Relaxed structures from a DFT study of one Y atom on free-standing monolayer h-BN with a divacancy

They can include metastable forms and reference structures, such as a clean host or a free molecule. Learned potentials proposed many of the starting structures, and made any amorphous part.

A slab (B35N35Y, net moment 1 μB), relaxed in r2SCAN+rVV10:
71
Lattice="14.9964 0 0 -7.4982 12.9873 0 0 0 14" pbc="T T F"
N -1.857 8.284 6.04
B -3.103 9.002 6.041
B -0.607 9.008 6.038
N -3.088 10.44 6.025
N -0.605 10.452 6.04
B -1.85 11.172 6.041
B 4.367 0.339 6.122
B 6.87 0.356 6.124
N -3.125 6.135 6.133
N -0.617 6.122 6.116
N 1.885 6.119 6.112
B -1.866 6.843 6.092
B 0.635 6.842 6.086
B 3.133 6.848 6.125
B 10.624 6.858 6.123
N -4.364 8.3 6.078
N 0.641 8.287 6.054
N 3.141 8.293 6.11
B 1.89 9.015 6.085
B 9.388 9.034 6.12
N -5.586 10.477 6.113
N 1.887 10.459 6.114
B -4.323 11.153 6.066
B 0.639 11.18 6.092
N -4.37 12.585 6.114
N -1.874 12.615 6.08
N 0.622 12.625 6.133
B 1.813 0.175 6.238
B 9.365 0.363 6.236
N 4.35 1.778 6.183
N 6.861 1.8 6.169
B 3.077 2.455 6.237
B 5.606 2.514 6.18
B 8.114 2.527 6.219
N 3.105 3.92 6.209
N 0.629 3.96 6.23
N 5.614 3.96 6.197
N 8.113 3.973 6.218
B -0.626 4.681 6.222
B 1.872 4.673 6.171
B 4.36 4.67 6.189
B 6.865 4.694 6.199
B 9.366 4.696 6.218
B 11.865 4.694 6.238
N 4.381 6.128 6.169
N 6.875 6.144 6.195
N 9.369 6.143 6.168
B 5.633 6.875 6.187
B 8.123 6.873 6.178
N 5.655 8.336 6.205
N 8.133 8.329 6.18
B 4.387 9.028 6.166
B 6.91 9.093 6.233
N 4.382 10.461 6.222
B 3.131 11.188 6.217
B 8.253 11.328 6.236
N 1.801 1.683 6.322
N 9.363 1.808 6.282
N -1.887 3.98 6.314
N 10.613 3.973 6.282
N 6.94 10.584 6.316
N 3.108 12.63 6.309
B 0.593 2.524 6.442
B 10.618 2.527 6.373
B 5.609 11.21 6.43
B 11.847 0.351 6.567
N 11.859 1.811 6.565
B 13.117 2.552 6.575
N -0.625 1.922 6.827
N 5.523 12.567 6.81
Y 14.664 0.183 7.975
